Relaxed surfaces of Ag5Li5Sc6In4O20 (C2/m)

Miller indices refer to the conventional cell with roughly a = 5.5 Å, b = 15.9 Å, c = 11.2 Å, beta = 90.1°. A slab's termination, or an adsorbate's site, needn't be the most stable one. Unless it was free, the lattice is the bulk crystal's, which may come from another functional.

A (203) slab (25 Ag, 20 In, 25 Li, 100 O and 30 Sc atoms), relaxed in r2SCAN with the first 80 atoms held:
200
Lattice="15.8915 0 0 -7.9457 13.924 0 0 0 25.027" pbc="T T F"
Ag -3.199 9.752 10.925
Ag 0 9.752 10.925
Ag 3.199 9.752 10.925
Ag 6.359 9.752 10.925
Ag 9.533 9.752 10.925
O -4.721 13.039 11.885
O 4.721 13.039 11.885
O 7.946 13.028 11.885
O -1.585 13.081 11.94
O 1.585 13.081 11.94
In 1.605 0.534 12.008
Sc 4.774 0.533 12.012
Sc 7.946 0.539 11.998
Sc 11.117 0.533 12.012
In 14.286 0.534 12.008
O 6.359 1.963 12.027
O 9.532 1.963 12.027
Li -1.586 3.602 12.034
Li 1.586 3.602 12.034
Li 4.684 3.602 12.034
Li 7.946 3.602 12.034
Li 11.208 3.602 12.034
O 0 5.176 11.992
O 3.234 5.193 11.97
O 6.359 5.241 12.041
O 9.532 5.241 12.041
O 12.658 5.193 11.97
O 0 2.029 12.076
O 3.234 2.012 12.097
O 12.658 2.012 12.097
In -1.605 6.67 12.06
In 1.605 6.67 12.06
Sc 4.774 6.671 12.056
Sc 7.946 6.665 12.07
Sc 11.117 6.671 12.056
O 6.361 8.048 12.127
O 9.531 8.048 12.127
O -3.224 8.09 12.183
O 0 8.101 12.183
O 3.224 8.09 12.183
Ag -4.747 11.377 13.142
Ag -1.587 11.377 13.142
Ag 1.587 11.377 13.142
Ag 4.747 11.377 13.142
Ag 7.946 11.377 13.142
O 4.721 0.74 14.102
O 7.946 0.729 14.102
O 11.17 0.74 14.102
O 1.585 0.782 14.158
O 14.306 0.782 14.158
Sc 0 2.164 14.215
Sc 3.171 2.159 14.229
In 6.34 2.159 14.225
In 9.551 2.159 14.225
Sc 12.72 2.159 14.229
O -1.586 3.588 14.244
O 1.586 3.588 14.244
O 4.712 6.818 14.188
O 7.946 6.801 14.209
O 11.179 6.818 14.188
O 4.712 3.637 14.314
O 11.179 3.637 14.314
O 7.946 3.654 14.293
Li 0 5.228 14.251
Li 3.262 5.228 14.251
Li 6.359 5.228 14.251
Li 9.532 5.228 14.251
Li 12.629 5.228 14.251
O -1.586 6.867 14.258
O 1.586 6.867 14.258
Sc -3.171 8.297 14.273
Sc 0 8.291 14.287
Sc 3.171 8.297 14.273
In 6.34 8.296 14.277
In 9.551 8.296 14.277
O -1.585 9.673 14.345
O 1.585 9.673 14.345
O -4.721 9.715 14.4
O 4.721 9.715 14.4
O 7.946 9.726 14.4
O -4.71 9.843 7.449
O 4.707 9.843 7.449
O 7.944 9.801 7.377
O -1.575 9.888 7.541
O 1.572 9.888 7.541
In 6.342 11.114 7.628
In 9.547 11.114 7.628
O -1.605 12.613 7.646
O 1.602 12.612 7.647
Li 1.738 0.536 7.735
Li 14.167 0.542 7.737
O -0.001 1.906 7.708
O 3.228 1.917 7.716
O 12.664 1.918 7.717
In -1.609 3.331 7.697
In 1.609 3.329 7.697
O 0.001 4.714 7.729
O 6.366 4.665 7.691
O 9.525 4.665 7.691
Sc -3.15 11.118 7.689
Sc -0.001 11.137 7.682
Sc 3.148 11.118 7.689
O -4.758 12.637 7.719
O 4.754 12.636 7.718
O 7.944 12.604 7.674
Li 4.831 0.56 7.752
Li 7.949 0.594 7.795
Li 11.069 0.561 7.753
O 6.366 1.948 7.787
O 9.527 1.948 7.787
Sc 7.946 3.349 7.788
Sc 4.807 3.355 7.769
Sc 11.084 3.355 7.769
O 3.228 4.7 7.768
O 12.663 4.702 7.768
Ag -1.581 8.192 8.71
Ag 1.58 8.191 8.71
Ag 4.734 8.197 8.698
Ag 7.945 8.204 8.685
Ag 11.157 8.197 8.698
Sc 0 5.06 9.742
Sc 3.154 5.08 9.734
In 6.34 5.124 9.747
In 9.552 5.124 9.747
Sc 12.738 5.08 9.734
O -3.226 11.424 9.717
O -0.001 11.424 9.729
O 3.224 11.424 9.717
Sc -4.789 12.849 9.748
Sc 4.789 12.85 9.748
Sc 7.945 12.857 9.721
Li 0.001 2.048 9.812
Li 3.229 2.042 9.811
Li 12.666 2.043 9.811
O 4.731 3.59 9.836
O 11.161 3.59 9.836
O -6.368 11.469 9.792
O 6.367 11.469 9.792
In -1.609 12.871 9.761
In 1.609 12.871 9.761
O 1.588 0.348 9.851
O 14.304 0.348 9.851
O 4.712 0.393 9.938
O 7.945 0.415 9.928
O 11.179 0.393 9.938
Li 6.346 2.075 9.856
Li 9.549 2.075 9.856
O 7.946 3.592 9.874
O -1.588 3.651 9.923
O 1.588 3.65 9.923
O -1.581 6.485 9.904
O 1.581 6.485 9.904
O 4.723 6.533 9.97
O 11.168 6.533 9.97
O 7.946 6.557 9.975
Ag -6.377 12.874 15.232
Ag -3.207 12.867 15.239
Ag -0.013 12.852 15.234
Ag 3.172 12.864 15.235
Ag 6.346 12.878 15.235
Sc 4.771 3.902 16.331
Sc 7.921 3.905 16.318
Sc 11.075 3.908 16.331
Li -1.27 6.792 16.34
Li 1.982 6.789 16.329
Li 5.028 6.768 16.311
Li 8.248 6.766 16.288
Li 11.466 6.802 16.334
O 3.201 2.45 16.422
O 12.657 2.443 16.421
In -1.632 3.9 16.388
In 1.588 3.91 16.384
O 3.228 5.243 16.445
O 6.339 5.19 16.376
O 9.491 5.185 16.378
O -3.281 8.518 16.405
O -0.063 8.513 16.447
O 3.17 8.509 16.406
Sc -4.823 9.995 16.387
Sc 4.752 10 16.39
Sc 7.909 9.998 16.402
O -0.011 2.447 16.451
O 6.343 2.465 16.467
O 9.511 2.464 16.466
O 12.617 5.221 16.46
O -0.03 5.258 16.472
O 6.297 8.55 16.458
O 9.483 8.547 16.457
In -1.645 10 16.456
In 1.563 9.995 16.456
O -6.403 11.292 16.582
O 6.327 11.294 16.583
O -3.259 11.336 16.665
O 3.184 11.336 16.663
O -0.033 11.361 16.717
Ag -0.006 0.367 17.007
Ag 3.147 0.379 16.993
Ag 6.349 0.374 16.978
Ag 9.517 0.375 16.978
Ag 12.7 0.373 16.992

A (130) slab (15 Ag, 12 In, 15 Li, 60 O and 18 Sc atoms), relaxed in r2SCAN with the first 44 atoms held:
120
Lattice="11.2301 0 0 0.0114 11.4523 0 0 0 27.5909" pbc="T T F"
In 8.083 3.502 11.769
O 4.306 3.562 11.801
O 6.947 8.317 11.975
In 3.17 8.377 12.007
Ag 0.008 1.74 12.284
O 2.092 1.743 12.323
Li 5.623 1.696 12.33
O 9.154 1.702 12.283
O 4.334 6.586 12.511
Sc 8.077 6.592 12.516
O 6.942 0.048 12.756
Sc 3.171 11.442 12.785
Ag 0.011 4.838 13.031
O 2.096 4.81 13.001
Li 5.627 4.839 13.03
O 9.157 4.869 13.058
O 4.314 9.723 13.331
In 8.091 9.689 13.271
Sc 3.163 3.081 13.538
O 6.946 3.054 13.598
Ag 0.015 7.919 13.795
O 2.09 7.945 13.82
Li 5.63 7.919 13.795
O 9.17 7.893 13.771
O 4.303 1.332 13.993
Sc 8.086 1.305 14.053
In 3.17 6.149 14.32
O 6.947 6.115 14.26
O 2.104 10.97 14.533
Ag 0.019 11 14.56
Li 5.634 11 14.56
O 9.164 11.028 14.59
O 4.307 4.338 14.835
Sc 8.09 4.397 14.806
Sc 3.184 9.247 15.074
O 6.927 9.252 15.08
Ag 0.011 2.646 15.307
O 9.158 2.643 15.268
O 2.095 2.685 15.308
Li 5.627 2.69 15.261
O 4.314 7.522 15.615
In 8.091 7.461 15.584
O 6.943 0.824 15.79
In 3.166 0.885 15.822
O 6.855 1.08 7.712
In 8.13 11.044 8.075
O 9.222 9.391 8.375
O 6.72 4.25 8.505
O 2.142 9.101 8.458
Ag 0.076 9.348 8.48
Sc 7.699 2.597 8.773
O 2.095 0.853 9.134
Sc 3.195 7.48 9.136
O 6.904 7.571 9.199
Li 5.833 9.035 9.249
Ag 0.028 0.928 9.284
O 9.178 1.008 9.276
In 7.807 5.722 9.418
Li 5.772 0.641 9.677
O 4.28 5.943 9.704
Sc 2.833 10.547 9.686
O 9.067 3.959 9.867
O 6.947 10.476 9.858
O 1.998 3.951 10.045
Li 5.49 4.44 9.999
Ag 11.154 3.908 10.055
Sc 8.258 8.72 10.133
O 4.232 8.902 10.135
In 2.997 2.197 10.464
O 6.891 2.021 10.558
O 2.045 7.045 10.703
O 9.147 6.95 10.708
Ag 11.205 6.997 10.772
O 4.221 0.408 10.88
Li 5.628 6.949 10.912
Sc 8.183 0.406 11.03
Sc 3.099 5.225 11.18
O 6.87 5.285 11.369
O 9.185 10.094 11.469
Ag 11.236 10.111 11.527
O 2.074 10.163 11.513
Li 5.732 10.098 11.654
Li 5.528 5.741 15.937
Ag 0.024 5.727 16.064
O 2.076 5.744 16.121
O 9.187 5.675 16.078
O 4.391 10.553 16.222
Sc 8.162 10.613 16.411
Sc 3.066 3.98 16.561
O 7.028 3.978 16.711
Li 5.632 8.889 16.679
Ag 0.056 8.841 16.819
O 9.215 8.793 16.888
O 2.114 8.888 16.883
O 4.358 2.365 17.033
In 8.252 2.189 17.126
O 9.251 0.435 17.546
Ag 0.095 0.478 17.536
O 7.028 6.936 17.455
Sc 3.003 7.119 17.458
Li 5.771 11.398 17.592
O 2.183 0.427 17.724
O 4.313 5.363 17.733
Li 5.478 3.745 17.914
Sc 8.427 5.291 17.905
O 6.981 9.895 17.887
In 3.454 10.116 18.173
O 2.071 3.378 18.315
Ag 11.221 3.458 18.307
Li 5.427 6.803 18.342
O 4.357 8.268 18.392
O 9.154 3.534 18.457
Sc 8.065 8.359 18.455
Sc 3.55 1.789 18.818
O 4.529 0.137 19.086
Ag 11.184 6.491 19.111
O 9.118 6.737 19.132
O 2.039 6.448 19.216
In 3.13 4.795 19.516
O 4.395 3.306 19.879

A (111) slab (15 Ag, 12 In, 15 Li, 60 O and 18 Sc atoms), relaxed in r2SCAN with the first 49 atoms held:
120
Lattice="8.4079 0 0 1.7927 12.3678 0 0 0 29.5087" pbc="T T F"
Li 4.209 2.048 11.924
O 6.002 3.36 12.168
In 7.826 4.57 12.328
O 3.547 10.335 12.338
Ag 6.605 8.014 12.395
O 1.255 5.693 12.452
In 5.384 11.459 12.463
O 5.416 0.3 12.622
Li 7.208 1.613 12.866
O 0.647 2.938 13.145
Sc 2.412 4.137 13.272
Ag 1.22 7.576 13.345
O 6.592 9.883 13.298
O 4.196 5.235 13.443
In 8.419 11.019 13.416
O 1.858 12.204 13.565
Li 1.727 1.189 13.786
O 3.629 2.542 13.999
Sc 5.411 3.694 14.202
Ag 4.207 7.143 14.283
O 9.642 9.452 14.253
O 7.192 4.801 14.384
Sc 3.006 10.583 14.354
O 4.785 11.744 14.568
Li 4.81 0.742 14.754
O 6.628 2.107 14.941
O 4.22 9.051 15.125
Sc 8.406 3.268 15.155
Ag 7.206 6.708 15.225
O 1.77 4.399 15.256
Sc 6.001 10.157 15.307
O 7.783 11.31 15.51
Li 7.892 0.295 15.723
O 1.146 1.647 15.943
In 2.994 2.833 16.092
O 7.217 8.617 16.066
O 4.82 3.968 16.211
Ag 1.784 6.275 16.164
Sc 9 9.714 16.237
O 2.357 10.913 16.363
Li 4.204 12.238 16.642
O 4.204 1.183 16.886
In 6.028 2.393 17.046
Ag 4.807 5.837 17.113
O 1.75 8.159 17.056
O 7.865 3.516 17.17
In 3.586 9.282 17.181
O 5.41 10.491 17.341
Li 7.203 11.804 17.584
O 8.212 5.289 7.559
O 2.978 7.718 7.624
In 1.347 6.531 7.678
Li 1.005 3.746 8.411
Ag 8.493 10.061 8.391
O 8.446 12.216 8.459
O 2.603 5.003 8.563
Sc 4.26 6.39 8.675
O 6.003 7.353 8.733
Ag 2.951 9.559 8.676
In 8.434 0.706 8.761
O 1.664 1.888 8.777
Li 3.757 3.451 9.335
O 5.412 4.689 9.349
Sc 7.23 5.788 9.301
O 3.072 11.512 9.491
Ag 5.991 9.252 9.569
Sc 2.965 0.53 9.734
O 9.022 6.963 9.664
O 4.66 1.591 10
O 8.495 4.219 10.25
Li 6.261 2.884 10.278
O 5.973 11.243 10.289
Sc 5.928 0.032 10.48
Sc 1.813 5.421 10.498
O 3.582 6.626 10.553
Ag 9.014 8.77 10.683
O 7.764 1.107 10.797
Li 1.014 2.462 11.112
O 3 3.852 11.243
O 8.963 10.778 11.303
In 4.841 5.094 11.434
O 6.688 6.157 11.441
Ag 3.607 8.463 11.489
Sc 2.34 11.824 11.531
O 2.299 0.705 11.617
O 7.316 0.775 17.834
Sc 0.676 2.014 18.026
O 4.736 7.702 18.021
Ag 7.822 5.374 18.053
In 6.574 8.77 18.108
O 2.451 3.073 18.182
O 8.409 9.998 18.216
Li 2.036 11.401 18.502
O 1.837 0.377 18.675
O 7.835 7.233 18.939
Ag 2.428 5.001 18.979
Sc 9.604 8.425 19.032
Sc 3.668 1.509 19.148
O 5.457 2.612 19.185
O 2.916 9.633 19.229
Li 5.164 11.026 19.247
O 6.767 12.254 19.49
Sc 6.654 0.949 19.742
O 2.392 6.892 19.836
Ag 5.447 4.609 19.905
O 8.324 2.321 19.99
Sc 4.179 8.061 20.216
O 5.995 9.183 20.153
Li 7.647 10.436 20.195
O 5.415 6.525 20.737
O 9.759 11.946 20.664
In 1.19 0.779 20.779
Ag 8.403 4.292 20.799
Sc 7.153 7.454 20.84
O 8.815 8.859 20.926
O 2.96 1.575 21.017
Li 1.998 10.105 21.116
In 1.661 7.305 21.829
O 8.423 6.15 21.867
O 3.19 8.57 21.936

A (110) slab (10 Ag, 8 In, 10 Li, 40 O and 12 Sc atoms), relaxed in r2SCAN with the first 32 atoms held:
80
Lattice="8.4079 0 0 -0.0051 11.2301 0 0 0 25.5865" pbc="T T F"
Sc 0.598 3.163 10.92
O 0.647 6.946 10.962
O 7.222 2.096 11.226
Ag 7.211 0.011 11.265
Li 7.208 5.626 11.265
O 7.192 9.156 11.303
O 5.416 4.332 11.596
Sc 5.411 8.076 11.603
O 3.629 6.945 11.903
In 3.591 3.168 11.959
Ag 1.789 0.012 12.299
O 1.755 2.096 12.318
Li 1.727 5.627 12.278
O 1.77 9.158 12.263
O 0.066 4.307 12.646
Sc -0.002 8.09 12.647
O 6.628 6.946 12.94
In 6.626 3.169 13.009
Ag 4.812 0.014 13.345
Li 4.81 5.629 13.345
O 4.82 9.169 13.311
O 4.8 2.089 13.378
O 2.992 4.311 13.749
In 2.994 8.088 13.68
Sc 1.214 3.167 14.042
O 1.146 6.95 14.043
Ag 7.835 0.015 14.39
O 7.849 2.099 14.426
Li 7.892 5.63 14.411
O 7.865 9.161 14.372
In 6.028 8.09 14.73
O 5.99 4.313 14.786
O 1.762 4.141 7.44
Li 2.286 5.879 7.726
In 0.083 3.134 7.927
O 6.797 2.027 8.041
O 6.548 9.042 7.988
Ag 6.726 11.163 8.175
In 4.843 8.124 8.564
O 4.771 4.311 8.785
O 3.213 6.995 8.807
Sc 3.029 3.366 8.908
Li 6.284 5.387 8.893
O 1.225 9.151 9.163
O 1.329 2.066 9.274
Ag 1.198 11.213 9.316
In 7.855 8.221 9.525
O 7.674 4.257 9.567
Sc 5.97 2.966 9.759
O 6.137 6.951 9.872
O 4.161 2.042 10.111
O 4.202 9.166 10.285
Ag 4.181 11.227 10.278
Li 4.122 5.541 10.383
Sc 2.36 8.035 10.483
O 2.39 4.304 10.581
O 4.195 6.924 15.033
Sc 4.249 3.238 15.2
Li 2.373 5.724 15.202
Ag 2.455 0.029 15.374
O 2.411 2.089 15.369
O 2.488 9.214 15.539
O 0.492 4.329 15.723
Sc 0.657 8.36 15.93
Sc 7.165 3.017 16.064
O 7.348 7.048 16.222
Ag 5.431 0.046 16.331
O 5.464 2.104 16.384
O 5.317 9.185 16.484
Li 0.345 5.874 16.757
Sc 3.597 7.841 16.754
O 3.413 4.218 16.904
O 1.826 6.96 16.874
In 1.741 3.146 17.074
Ag 8.323 0.145 17.453
O 8.172 9.305 17.535
O 0.013 2.263 17.605
Sc 6.523 8.144 17.668
Li 4.284 5.385 17.976
O 4.874 7.105 18.147
